Relaxed point defects in Sc2GeS4 (Pnma)

Each is one defect in a periodic cell, named by the atoms that it adds and removes. Nearby atoms may have rearranged, and its site needn't be the most stable one. Unless it was free, the lattice is the bulk crystal's, which may come from another functional.

Co in place of one Ge atom (CoGe11S48Sc24, charge +2, atomic moments summing to 1 μB), relaxed in HSE06:
84
Lattice="0 -11.1556 0 -11.8687 0 0 0 0 -13.4515" pbc="T T T"
S -4.441 -8.273 -12.98
S -4.503 -4.51 -12.866
S -4.568 -0.848 -12.831
S -0.946 -4.637 -12.505
S -1.032 -8.301 -12.425
Sc -6.888 -8.22 -12.425
S -1.023 -0.869 -12.404
Sc -7.05 -0.861 -12.254
Sc -6.939 -4.517 -12.186
Sc -11.049 -6.45 -11.907
Sc -11.076 -2.707 -11.904
Sc -11.067 -10.204 -11.835
S -9.367 -8.289 -11.461
Ge -2.345 -6.264 -11.234
S -9.424 -4.609 -11.055
S -9.479 -0.881 -11.145
Ge -2.586 -2.393 -10.965
Ge -2.549 -9.817 -10.936
S -6.332 -10.003 -10.469
S -6.466 -6.528 -10.532
S -6.715 -2.509 -10.306
S -0.526 -10.121 -9.673
S -0.504 -6.442 -9.699
S -0.542 -2.743 -9.702
Ge -8.526 -7.234 -9.425
Co -8.465 -1.42 -9.053
S -3.499 -4.586 -8.993
S -3.437 -0.981 -8.966
S -7.47 -9.367 -8.861
S -3.481 -8.398 -8.872
Ge -8.918 -3.751 -8.805
Sc -5.033 -6.413 -8.476
Sc -5.081 -10.334 -8.265
Sc -5.189 -2.807 -8.244
Sc -0.95 -8.32 -7.87
Sc -1.093 -4.59 -7.94
Sc -0.944 -0.893 -7.948
S -6.964 -4.751 -7.759
S -6.788 -1.007 -7.536
S -10.248 -0.936 -7.385
S -10.435 -4.657 -7.283
S -10.34 -8.314 -7.178
S -1.324 -10.224 -6.28
S -1.402 -6.435 -6.275
S -1.345 -2.724 -6.277
S -5.186 -6.722 -5.909
S -5.087 -10.022 -5.731
S -4.848 -2.864 -5.656
Sc -10.759 -10.208 -5.619
Sc -10.806 -2.71 -5.598
Sc -10.869 -6.543 -5.512
Sc -6.664 -4.648 -5.197
Sc -6.606 -0.948 -5.046
Sc -6.862 -8.373 -4.781
Ge -3.678 -8.248 -4.647
S -8.355 -2.827 -4.541
S -8.388 -10.336 -4.441
S -8.426 -6.392 -4.435
Ge -3.382 -4.309 -4.194
S -11.275 -4.575 -3.854
Ge -3.127 -0.766 -3.877
S -11.361 -8.381 -3.779
S -11.342 -0.885 -3.816
S -5.344 -8.268 -2.887
S -5.388 -4.574 -2.927
S -5.306 -0.848 -2.869
Ge -9.143 -4.5 -2.735
Ge -9.409 -0.748 -2.414
Ge -9.523 -8.25 -2.254
S -2.478 -2.719 -2.254
S -2.443 -10.288 -2.113
S -2.406 -6.386 -2.114
Sc -0.892 -8.29 -1.591
Sc -0.691 -4.637 -1.607
Sc -0.723 -0.923 -1.467
Sc -4.907 -10.182 -1.065
Sc -4.847 -6.355 -1.1
Sc -4.967 -2.695 -1.06
S -10.829 -10.185 -0.997
S -10.858 -6.558 -1.033
S -10.85 -2.737 -0.999
S -7.349 -10.159 -0.477
S -7.321 -6.309 -0.471
S -7.396 -2.716 -0.413

V in place of one Sc atom (Ge12S48Sc23V, charge +2), relaxed in r2SCAN:
84
Lattice="0 -11.1556 0 -11.8687 0 0 0 0 -13.4515" pbc="T T T"
S -4.48 -8.373 -12.99
S -4.464 -4.65 -13.003
S -4.48 -0.93 -12.991
S -0.978 -8.368 -12.457
S -0.973 -0.923 -12.454
S -0.968 -4.651 -12.432
Sc -6.913 -8.365 -12.303
Sc -6.896 -4.648 -12.299
Sc -6.914 -0.933 -12.304
Sc -10.901 -10.227 -11.866
Sc -10.887 -6.521 -11.894
Sc -10.889 -2.792 -11.898
Ge -2.308 -10.207 -11.183
S -9.345 -8.372 -11.226
S -9.338 -4.655 -11.237
S -9.351 -0.934 -11.232
Ge -2.287 -6.504 -11.147
Ge -2.288 -2.763 -11.144
S -6.386 -10.226 -10.484
S -6.349 -6.509 -10.487
S -6.351 -2.787 -10.486
S -0.429 -10.226 -9.67
S -0.383 -6.518 -9.674
S -0.382 -2.78 -9.674
Ge -8.218 -6.478 -9.064
Ge -8.224 -2.796 -9.069
Ge -8.244 -10.208 -9.046
S -3.405 -8.396 -8.88
S -3.391 -4.652 -8.914
S -3.407 -0.907 -8.884
Sc -5.039 -10.228 -8.309
Sc -4.98 -6.496 -8.316
Sc -4.981 -2.806 -8.316
Sc -1.011 -8.333 -7.954
Sc -1.01 -0.968 -7.957
Sc -0.947 -4.65 -7.884
S -6.938 -8.365 -7.729
S -6.912 -4.644 -7.735
S -6.933 -0.928 -7.732
S -10.408 -4.65 -7.118
S -10.422 -8.568 -7.043
S -10.421 -0.734 -7.043
S -1.416 -6.544 -6.291
S -1.413 -2.756 -6.287
S -1.324 -10.23 -6.143
V -11.034 -10.229 -5.715
S -4.975 -10.231 -5.71
S -4.973 -6.517 -5.713
S -4.968 -2.79 -5.712
Sc -10.899 -6.495 -5.486
Sc -10.896 -2.806 -5.484
Sc -6.906 -8.382 -5.119
Sc -6.888 -4.65 -5.116
Sc -6.904 -0.918 -5.125
S -8.576 -10.231 -4.599
S -8.471 -6.519 -4.507
S -8.469 -2.778 -4.499
Ge -3.666 -8.349 -4.385
Ge -3.639 -4.652 -4.403
Ge -3.662 -0.955 -4.388
S -11.41 -8.487 -3.845
S -11.446 -4.651 -3.761
S -11.41 -0.817 -3.844
S -5.533 -8.374 -2.953
S -5.507 -4.651 -2.959
S -5.531 -0.927 -2.958
Ge -9.52 -8.42 -2.353
Ge -9.505 -0.874 -2.376
Ge -9.542 -4.646 -2.285
S -2.513 -10.226 -2.229
S -2.518 -6.517 -2.246
S -2.514 -2.78 -2.248
Sc -0.94 -8.376 -1.631
Sc -0.973 -4.648 -1.589
Sc -0.936 -0.919 -1.631
Sc -4.953 -10.23 -1.152
Sc -4.952 -6.512 -1.155
Sc -4.95 -2.789 -1.158
S -10.888 -6.534 -1.059
S -10.891 -2.776 -1.061
S -10.882 -10.227 -1.025
S -7.39 -10.227 -0.464
S -7.387 -6.506 -0.453
S -7.385 -2.793 -0.457

V in place of one Sc atom (Ge12S48Sc23V, atomic moments summing to 1.8 μB), loosely relaxed in r2SCAN:
84
Lattice="0 -11.1556 0 -11.8687 0 0 0 0 -13.4515" pbc="T T T"
S -4.468 -8.379 -12.992
S -4.49 -4.655 -12.963
S -4.471 -0.93 -12.992
S -0.964 -8.416 -12.458
S -0.988 -0.86 -12.451
S -0.995 -4.629 -12.421
Sc -6.886 -8.39 -12.315
Sc -6.93 -4.655 -12.267
Sc -6.889 -0.916 -12.315
V -11.093 -10.218 -11.929
Sc -10.957 -6.523 -11.842
Sc -10.945 -2.775 -11.843
S -9.423 -8.534 -11.342
S -9.404 -4.651 -11.307
S -9.426 -0.761 -11.34
Ge -2.303 -10.131 -11.183
Ge -2.377 -6.343 -11.054
Ge -2.34 -2.673 -11.091
S -6.485 -10.231 -10.508
S -6.4 -6.53 -10.474
S -6.397 -2.78 -10.477
S -0.384 -10.205 -9.746
S -0.437 -6.491 -9.682
S -0.428 -2.766 -9.684
Ge -8.707 -10.228 -9.6
S -3.386 -4.672 -9.015
S -3.428 -0.91 -8.952
S -3.433 -8.422 -8.927
Ge -8.184 -6.536 -8.879
Ge -8.181 -2.769 -8.885
Sc -5.123 -10.24 -8.333
Sc -4.97 -6.559 -8.318
Sc -4.967 -2.775 -8.324
Sc -0.962 -8.36 -7.897
Sc -0.957 -4.642 -7.879
Sc -0.96 -0.919 -7.897
S -6.865 -8.277 -7.685
S -6.898 -4.651 -7.696
S -6.853 -1.035 -7.686
S -10.404 -8.353 -7.179
S -10.408 -4.647 -7.158
S -10.402 -0.936 -7.18
S -1.413 -10.219 -6.292
S -1.438 -6.503 -6.279
S -1.437 -2.78 -6.281
S -4.951 -10.236 -5.733
S -4.904 -6.485 -5.693
S -4.896 -2.836 -5.695
Sc -10.847 -10.223 -5.574
Sc -10.881 -2.783 -5.552
Sc -10.884 -6.51 -5.548
Sc -6.864 -8.362 -5.113
Sc -6.853 -4.645 -5.07
Sc -6.859 -0.934 -5.116
S -8.418 -10.228 -4.501
S -8.439 -6.499 -4.482
S -8.438 -2.793 -4.484
Ge -3.607 -8.37 -4.433
Ge -3.587 -4.666 -4.417
Ge -3.603 -0.965 -4.423
S -11.409 -8.385 -3.753
S -11.41 -0.92 -3.755
S -11.434 -4.651 -3.75
S -5.47 -8.365 -2.96
S -5.471 -0.95 -2.959
S -5.465 -4.656 -2.935
Ge -9.554 -8.394 -2.257
Ge -9.543 -4.678 -2.315
Ge -9.549 -0.954 -2.268
S -2.508 -10.232 -2.234
S -2.493 -6.52 -2.185
S -2.498 -2.781 -2.19
Sc -0.936 -8.39 -1.604
Sc -0.943 -4.65 -1.581
Sc -0.935 -0.918 -1.607
Sc -4.934 -10.232 -1.174
Sc -4.936 -6.511 -1.142
Sc -4.941 -2.803 -1.141
S -10.888 -6.529 -0.994
S -10.891 -2.783 -0.992
S -10.882 -10.238 -0.939
S -7.359 -10.231 -0.494
S -7.372 -6.521 -0.448
S -7.377 -2.788 -0.445

V in place of one Sc atom (Ge12S48Sc23V, charge -2, atomic moments summing to 1.9 μB), loosely relaxed in r2SCAN:
84
Lattice="0 -11.1556 0 -11.8687 0 0 0 0 -13.4515" pbc="T T T"
S -4.496 -8.345 -12.971
S -4.504 -0.913 -12.964
S -4.515 -4.631 -12.94
S -1.011 -8.368 -12.485
S -1.009 -4.668 -12.429
S -1.078 -0.886 -12.43
Sc -6.936 -8.371 -12.312
Sc -6.979 -4.642 -12.269
Sc -6.946 -0.914 -12.313
V -11.174 -10.222 -11.987
Sc -11.011 -6.521 -11.886
Sc -11.047 -2.744 -11.853
S -9.425 -8.476 -11.378
S -9.44 -0.815 -11.385
S -9.451 -4.627 -11.338
Ge -2.28 -10.039 -11.149
Ge -2.399 -6.237 -11.059
Ge -2.496 -2.458 -10.945
S -6.548 -10.226 -10.523
S -6.405 -6.52 -10.49
S -6.411 -2.78 -10.487
Ge -8.845 -10.226 -9.72
S -0.415 -10.196 -9.688
S -0.473 -6.495 -9.672
S -0.501 -2.756 -9.659
Ge -8.223 -6.548 -8.959
S -3.432 -4.69 -8.936
Ge -8.219 -2.769 -8.934
S -3.46 -0.954 -8.929
S -3.486 -8.442 -8.843
Sc -5.204 -10.242 -8.332
Sc -5.027 -6.579 -8.266
Sc -5.038 -2.827 -8.269
Sc -0.994 -8.388 -7.895
Sc -0.989 -4.659 -7.87
Sc -0.971 -0.915 -7.883
S -6.921 -8.29 -7.697
S -6.94 -4.673 -7.712
S -6.891 -1.055 -7.701
S -10.423 -8.388 -7.197
S -10.428 -4.679 -7.192
S -10.409 -0.962 -7.19
S -1.418 -10.235 -6.252
S -1.434 -6.521 -6.256
S -1.428 -2.79 -6.256
S -4.967 -10.244 -5.744
S -4.892 -6.476 -5.669
S -4.882 -2.805 -5.682
Sc -10.836 -10.257 -5.58
Sc -10.873 -6.542 -5.573
Sc -10.857 -2.822 -5.565
Sc -6.743 -8.343 -5.139
Sc -6.747 -4.614 -5.115
Sc -6.78 -0.936 -5.131
S -8.396 -2.797 -4.567
S -8.389 -10.2 -4.519
S -8.4 -6.48 -4.52
Ge -3.449 -7.976 -4.274
Ge -3.457 -4.296 -4.279
Ge -3.499 -0.556 -4.317
S -11.369 -8.439 -3.791
S -11.371 -4.715 -3.768
S -11.393 -0.992 -3.776
S -5.41 -8.318 -2.937
S -5.417 -4.603 -2.923
S -5.424 -0.889 -2.938
Ge -9.397 -5.03 -2.452
Ge -9.43 -8.719 -2.409
Ge -9.534 -1.16 -2.292
S -2.491 -10.286 -2.192
S -2.458 -6.59 -2.184
S -2.476 -2.866 -2.174
Sc -0.817 -8.466 -1.586
Sc -0.825 -4.724 -1.552
Sc -0.873 -0.986 -1.567
Sc -4.93 -10.204 -1.144
Sc -4.931 -6.484 -1.128
Sc -4.938 -2.78 -1.126
S -10.832 -10.32 -1.01
S -10.851 -6.587 -1.031
S -10.91 -2.8 -0.976
S -7.365 -10.218 -0.505
S -7.372 -6.499 -0.472
S -7.377 -2.785 -0.464

V in place of one Sc atom (Ge12S48Sc23V, charge -4, atomic moments summing to 1.9 μB), relaxed in r2SCAN:
84
Lattice="0 -11.1556 0 -11.8687 0 0 0 0 -13.4515" pbc="T T T"
S -4.5 -8.316 -12.978
S -4.509 -4.598 -12.99
S -4.511 -0.888 -12.979
S -0.979 -8.392 -12.466
S -1.083 -1.03 -12.37
Sc -6.939 -8.312 -12.293
S -1.12 -4.758 -12.34
Sc -6.948 -4.595 -12.316
Sc -6.953 -0.883 -12.293
Sc -11.11 -10.309 -11.809
Sc -11.043 -6.569 -11.848
Sc -11.116 -2.876 -11.843
S -9.417 -4.694 -11.28
S -9.434 -1.01 -11.259
S -9.413 -8.439 -11.235
Ge -2.384 -6.846 -11.068
Ge -2.541 -10.696 -10.939
Ge -2.498 -3.183 -10.943
S -6.451 -10.151 -10.5
S -6.422 -6.431 -10.516
S -6.439 -2.72 -10.52
S -0.564 -10.318 -9.626
S -0.507 -6.606 -9.626
S -0.542 -2.876 -9.611
Ge -8.409 -2.403 -9.169
Ge -8.414 -9.81 -9.094
Ge -8.335 -6.176 -9.095
S -3.471 -8.356 -8.875
S -3.444 -4.629 -8.89
S -3.463 -0.905 -8.903
Sc -5.119 -10.184 -8.288
Sc -5.082 -6.503 -8.297
Sc -5.117 -2.778 -8.297
Sc -1.001 -8.455 -7.796
S -6.955 -8.307 -7.752
Sc -0.972 -4.703 -7.802
S -6.91 -4.631 -7.767
Sc -0.983 -0.97 -7.781
S -6.91 -0.928 -7.786
S -10.467 -8.452 -7.247
S -10.433 -4.68 -7.172
S -10.458 -0.976 -7.236
S -1.494 -10.283 -6.171
S -1.425 -6.566 -6.187
S -1.417 -2.839 -6.17
S -4.937 -10.181 -5.712
S -4.925 -6.517 -5.729
S -4.858 -2.789 -5.745
V -10.965 -10.29 -5.607
Sc -10.819 -6.604 -5.571
Sc -10.807 -2.759 -5.523
S -8.431 -10.287 -5.219
Sc -6.731 -4.613 -5.185
Sc -6.704 -0.987 -5.209
Sc -6.872 -8.311 -5.084
S -8.39 -6.359 -4.738
S -8.341 -2.768 -4.651
Ge -3.497 -7.995 -4.345
Ge -3.41 -4.231 -4.254
Ge -3.394 -0.431 -4.284
S -11.167 -8.504 -3.819
S -11.423 -4.7 -3.763
S -11.333 -0.878 -3.777
Ge -8.932 -9.223 -3.145
S -5.411 -4.58 -2.952
S -5.434 -0.83 -2.953
S -5.428 -8.298 -2.943
Ge -9.611 -4.729 -2.25
Ge -9.423 -0.434 -2.319
S -2.43 -10.274 -2.178
S -2.447 -6.607 -2.193
S -2.509 -2.827 -2.191
Sc -0.661 -8.397 -1.646
Sc -0.758 -1.004 -1.562
Sc -0.888 -4.706 -1.499
Sc -4.913 -10.178 -1.159
Sc -4.928 -6.466 -1.168
Sc -4.976 -2.736 -1.172
S -10.891 -6.46 -0.963
S -10.958 -10.323 -0.874
S -10.974 -2.942 -0.914
S -7.365 -6.464 -0.475
S -7.391 -2.737 -0.46
S -7.357 -10.172 -0.449

V in place of one Sc atom (Ge12S48Sc23V, charge -3, atomic moments summing to 2.5 μB), relaxed in r2SCAN:
84
Lattice="0 -11.1556 0 -11.8687 0 0 0 0 -13.4515" pbc="T T T"
S -4.505 -8.357 -12.969
S -4.508 -4.637 -12.987
S -4.509 -0.928 -12.98
S -0.98 -8.432 -12.451
S -1.076 -0.973 -12.388
Sc -6.942 -8.356 -12.284
Sc -6.944 -4.656 -12.307
S -1.117 -4.67 -12.312
Sc -6.943 -0.941 -12.28
Sc -10.986 -10.278 -11.773
Sc -11.042 -6.549 -11.822
Sc -11.035 -2.846 -11.803
Ge -2.327 -10.112 -11.157
S -9.396 -8.391 -11.194
S -9.412 -4.695 -11.247
S -9.393 -1.001 -11.234
Ge -2.4 -2.641 -11.043
Ge -2.459 -6.297 -10.944
S -6.414 -10.222 -10.483
S -6.398 -6.507 -10.493
S -6.392 -2.802 -10.504
S -0.507 -10.225 -9.634
S -0.511 -6.517 -9.615
S -0.511 -2.782 -9.613
Ge -8.284 -2.736 -9.063
Ge -8.295 -10.128 -8.995
Ge -8.288 -6.477 -9.042
S -3.466 -8.403 -8.875
S -3.435 -4.718 -8.912
S -3.451 -0.98 -8.904
Sc -5.028 -10.27 -8.304
Sc -5.054 -6.574 -8.279
Sc -5.037 -2.83 -8.301
Sc -0.995 -8.404 -7.78
S -6.927 -4.659 -7.765
Sc -0.973 -4.654 -7.794
S -6.91 -0.974 -7.769
Sc -0.991 -0.916 -7.78
S -6.956 -8.375 -7.74
S -10.472 -8.407 -7.208
S -10.47 -0.942 -7.216
S -10.446 -4.641 -7.148
S -1.511 -10.236 -6.163
S -1.448 -6.515 -6.182
S -1.438 -2.793 -6.172
S -4.943 -10.192 -5.705
S -4.965 -6.535 -5.722
S -4.876 -2.806 -5.735
V -10.985 -10.273 -5.594
Sc -10.852 -6.568 -5.542
Sc -10.831 -2.728 -5.509
S -8.448 -10.3 -5.203
Sc -6.77 -4.609 -5.159
Sc -6.737 -0.992 -5.176
Sc -6.925 -8.305 -5.045
S -8.419 -6.348 -4.715
S -8.363 -2.768 -4.619
Ge -3.556 -8.066 -4.386
Ge -3.438 -4.284 -4.259
Ge -3.431 -0.504 -4.324
S -11.176 -8.494 -3.793
S -11.343 -0.858 -3.762
S -11.455 -4.675 -3.727
Ge -8.948 -9.218 -3.133
S -5.446 -0.864 -2.952
S -5.451 -8.337 -2.937
S -5.43 -4.615 -2.947
Ge -9.421 -0.417 -2.273
S -2.461 -10.29 -2.211
S -2.469 -6.623 -2.206
Ge -9.657 -4.7 -2.199
S -2.536 -2.84 -2.225
Sc -0.696 -8.427 -1.651
Sc -0.787 -1.015 -1.612
Sc -0.942 -4.732 -1.487
Sc -4.936 -6.506 -1.157
Sc -4.987 -2.773 -1.163
Sc -4.93 -10.216 -1.148
S -10.981 -10.349 -0.852
S -10.948 -6.48 -0.926
S -11.009 -2.954 -0.892
S -7.375 -6.514 -0.463
S -7.371 -10.223 -0.426
S -7.399 -2.791 -0.44

V in place of one Sc atom (Ge12S48Sc23V, charge -1, atomic moments summing to 2.5 μB), loosely relaxed in r2SCAN:
84
Lattice="0 -11.1556 0 -11.8687 0 0 0 0 -13.4515" pbc="T T T"
S -4.49 -8.36 -12.981
S -4.506 -4.653 -12.962
S -4.502 -0.933 -12.957
S -1.01 -8.359 -12.493
S -1.002 -4.655 -12.462
S -1.067 -0.885 -12.416
Sc -6.932 -8.383 -12.313
Sc -6.975 -4.655 -12.277
Sc -6.946 -0.922 -12.301
V -11.169 -10.216 -11.989
Sc -10.996 -6.517 -11.885
Sc -11.028 -2.748 -11.849
S -9.421 -8.476 -11.385
S -9.438 -0.818 -11.377
S -9.436 -4.631 -11.323
Ge -2.303 -10.002 -11.114
Ge -2.384 -6.231 -11.104
Ge -2.486 -2.456 -10.968
S -6.555 -10.228 -10.509
S -6.41 -6.522 -10.494
S -6.412 -2.792 -10.481
Ge -8.858 -10.215 -9.716
S -0.409 -10.185 -9.697
S -0.468 -6.487 -9.694
S -0.494 -2.751 -9.673
S -3.413 -4.686 -8.964
S -3.461 -0.947 -8.964
S -3.475 -8.442 -8.892
Ge -8.234 -6.533 -8.95
Ge -8.216 -2.773 -8.917
Sc -5.203 -10.228 -8.313
Sc -5.007 -6.567 -8.323
Sc -5.016 -2.824 -8.293
Sc -0.982 -8.384 -7.901
Sc -0.972 -4.651 -7.885
Sc -0.976 -0.909 -7.892
S -6.909 -8.252 -7.701
S -6.948 -4.677 -7.716
S -6.862 -1.056 -7.686
S -10.41 -8.378 -7.192
S -10.413 -4.67 -7.188
S -10.407 -0.955 -7.196
S -1.42 -10.231 -6.262
S -1.439 -6.516 -6.276
S -1.434 -2.788 -6.273
S -4.991 -10.186 -5.75
S -4.883 -6.473 -5.688
S -4.911 -2.875 -5.705
Sc -10.847 -10.254 -5.589
Sc -10.883 -6.535 -5.578
Sc -10.869 -2.808 -5.575
Sc -6.783 -8.367 -5.151
Sc -6.822 -4.607 -5.099
Sc -6.705 -0.923 -5.135
S -8.389 -10.22 -4.477
S -8.43 -6.485 -4.484
Ge -3.593 -4.581 -4.472
S -8.398 -2.75 -4.528
Ge -3.533 -8.212 -4.351
Ge -3.277 -0.894 -3.995
S -11.363 -8.434 -3.794
S -11.382 -4.699 -3.775
S -11.4 -0.985 -3.776
S -5.441 -8.358 -2.946
S -5.443 -4.639 -2.943
S -5.391 -0.932 -2.919
Ge -9.402 -8.729 -2.436
Ge -9.427 -5.014 -2.424
Ge -9.504 -1.193 -2.338
S -2.482 -10.302 -2.214
S -2.471 -6.587 -2.227
S -2.479 -2.755 -2.215
Sc -0.818 -8.427 -1.604
Sc -0.875 -4.708 -1.604
Sc -0.81 -0.961 -1.509
Sc -4.933 -10.228 -1.128
Sc -4.934 -6.506 -1.146
Sc -4.948 -2.796 -1.121
S -10.828 -10.289 -1.017
S -10.877 -6.554 -1.041
S -10.902 -2.814 -0.989
S -7.362 -10.233 -0.507
S -7.375 -6.513 -0.476
S -7.38 -2.797 -0.465

V in place of one Sc atom (Ge12S48Sc23V, charge +1, atomic moments summing to 1 μB), loosely relaxed in r2SCAN:
84
Lattice="0 -11.1556 0 -11.8687 0 0 0 0 -13.4515" pbc="T T T"
S -4.482 -8.372 -12.997
S -4.469 -4.65 -13.008
S -4.482 -0.932 -12.997
S -0.975 -8.366 -12.457
S -0.97 -0.924 -12.452
S -0.974 -4.649 -12.434
Sc -6.911 -8.368 -12.3
Sc -6.898 -4.65 -12.302
Sc -6.912 -0.933 -12.301
Sc -10.903 -10.227 -11.866
Sc -10.901 -6.514 -11.877
Sc -10.901 -2.797 -11.881
Ge -2.297 -10.202 -11.173
S -9.347 -8.368 -11.238
S -9.338 -4.655 -11.237
S -9.351 -0.937 -11.241
Ge -2.292 -6.496 -11.139
Ge -2.291 -2.76 -11.133
S -6.382 -10.227 -10.487
S -6.362 -6.507 -10.486
S -6.359 -2.79 -10.488
S -0.423 -10.224 -9.681
S -0.397 -6.514 -9.681
S -0.394 -2.776 -9.679
Ge -8.228 -2.79 -9.056
Ge -8.242 -10.208 -9.034
Ge -8.227 -6.483 -9.046
S -3.414 -8.386 -8.906
S -3.404 -4.652 -8.928
S -3.412 -0.918 -8.908
Sc -5.015 -10.229 -8.321
Sc -4.979 -6.506 -8.322
Sc -4.98 -2.796 -8.321
Sc -0.995 -8.361 -7.915
Sc -0.958 -4.649 -7.888
Sc -0.992 -0.934 -7.916
S -6.928 -8.367 -7.729
S -6.918 -4.646 -7.734
S -6.928 -0.927 -7.733
S -10.417 -4.647 -7.134
S -10.443 -8.505 -7.045
S -10.439 -0.792 -7.043
S -1.439 -6.525 -6.284
S -1.434 -2.77 -6.282
S -1.345 -10.228 -6.209
S -4.967 -10.233 -5.716
S -4.971 -6.512 -5.718
S -4.968 -2.797 -5.719
V -10.964 -10.23 -5.636
Sc -10.911 -6.5 -5.51
Sc -10.908 -2.799 -5.505
Sc -6.895 -8.372 -5.121
Sc -6.896 -4.65 -5.113
Sc -6.892 -0.927 -5.126
S -8.532 -10.23 -4.583
S -8.469 -6.519 -4.505
S -8.467 -2.777 -4.499
Ge -3.644 -8.359 -4.403
Ge -3.634 -4.653 -4.408
Ge -3.64 -0.95 -4.406
S -11.419 -8.471 -3.83
S -11.448 -4.652 -3.753
S -11.426 -0.836 -3.826
S -5.519 -8.374 -2.96
S -5.508 -4.652 -2.961
S -5.517 -0.928 -2.963
Ge -9.522 -8.419 -2.372
Ge -9.51 -0.889 -2.4
Ge -9.563 -4.652 -2.275
S -2.513 -10.228 -2.222
S -2.515 -6.519 -2.239
S -2.513 -2.78 -2.239
Sc -0.932 -8.378 -1.627
Sc -0.966 -4.647 -1.59
Sc -0.93 -0.922 -1.623
Sc -4.956 -10.231 -1.157
Sc -4.953 -6.514 -1.16
Sc -4.952 -2.79 -1.163
S -10.878 -10.229 -1.024
S -10.893 -6.525 -1.045
S -10.892 -2.786 -1.044
S -7.388 -10.228 -0.46
S -7.384 -6.51 -0.453
S -7.382 -2.791 -0.456

V in place of one Sc atom (Ge12S48Sc23V, charge +2), loosely relaxed in HSE06:
84
Lattice="0 -11.1556 0 -11.8687 0 0 0 0 -13.4515" pbc="T T T"
S -4.491 -8.377 -12.977
S -4.54 -4.649 -12.981
S -4.491 -0.929 -13.006
S -0.924 -8.491 -12.421
S -1.062 -4.592 -12.422
S -1.053 -0.895 -12.418
Sc -6.877 -8.394 -12.319
Sc -6.982 -4.648 -12.313
Sc -6.884 -0.906 -12.335
V -11.001 -10.176 -11.856
Sc -11.124 -6.446 -11.881
Sc -11.056 -2.801 -11.867
S -9.601 -8.574 -11.428
S -9.602 -0.682 -11.442
Ge -2.343 -10.118 -11.219
S -9.444 -4.663 -11.23
Ge -2.422 -2.571 -11.095
Ge -2.578 -6.217 -10.906
S -6.46 -10.237 -10.491
S -6.493 -6.505 -10.493
S -6.493 -2.771 -10.504
S -0.382 -10.216 -9.841
S -0.532 -6.469 -9.679
S -0.481 -2.766 -9.688
S -3.446 -8.358 -8.998
Ge -8.341 -6.377 -9.008
S -3.45 -4.694 -8.992
Ge -8.325 -2.792 -8.968
S -3.424 -0.953 -8.997
Ge -8.261 -10.239 -8.932
Sc -4.999 -10.237 -8.355
Sc -5.049 -2.775 -8.403
Sc -5.071 -6.564 -8.344
Sc -0.997 -8.332 -7.91
Sc -0.964 -4.641 -7.867
Sc -0.956 -0.952 -7.902
S -6.913 -8.386 -7.752
S -7.022 -4.596 -7.766
S -6.95 -0.946 -7.748
S -10.449 -8.358 -7.216
S -10.415 -0.951 -7.161
S -10.421 -4.641 -7.131
S -1.447 -10.226 -6.348
S -1.455 -6.51 -6.271
S -1.456 -2.775 -6.276
S -4.952 -10.338 -5.783
S -5.025 -6.362 -5.797
S -5.002 -2.81 -5.771
Sc -10.907 -10.216 -5.599
Sc -10.908 -6.537 -5.553
Sc -10.91 -2.782 -5.504
Sc -6.579 -8.365 -5.215
Sc -6.896 -4.641 -5.093
Sc -6.834 -0.903 -5.131
S -8.386 -10.11 -4.598
S -8.404 -6.626 -4.524
Ge -3.655 -4.637 -4.498
Ge -3.62 -0.937 -4.499
S -8.464 -2.735 -4.422
Ge -3.147 -8.365 -3.9
S -11.295 -8.424 -3.746
S -11.435 -4.692 -3.746
S -11.378 -0.892 -3.716
S -5.369 -8.361 -2.959
S -5.493 -4.659 -2.972
S -5.46 -0.931 -2.983
Ge -9.054 -8.435 -2.84
Ge -9.441 -1.181 -2.34
S -2.452 -10.156 -2.221
S -2.472 -6.645 -2.155
Ge -9.589 -4.771 -2.247
S -2.509 -2.804 -2.195
Sc -0.95 -4.676 -1.573
Sc -0.918 -0.973 -1.584
Sc -0.674 -8.416 -1.496
Sc -4.937 -10.22 -1.182
Sc -4.948 -2.804 -1.177
Sc -4.967 -6.512 -1.145
S -10.936 -6.447 -0.962
S -10.892 -2.822 -1.021
S -10.957 -10.354 -0.726
S -7.359 -10.223 -0.49
S -7.402 -6.543 -0.45
S -7.407 -2.763 -0.466
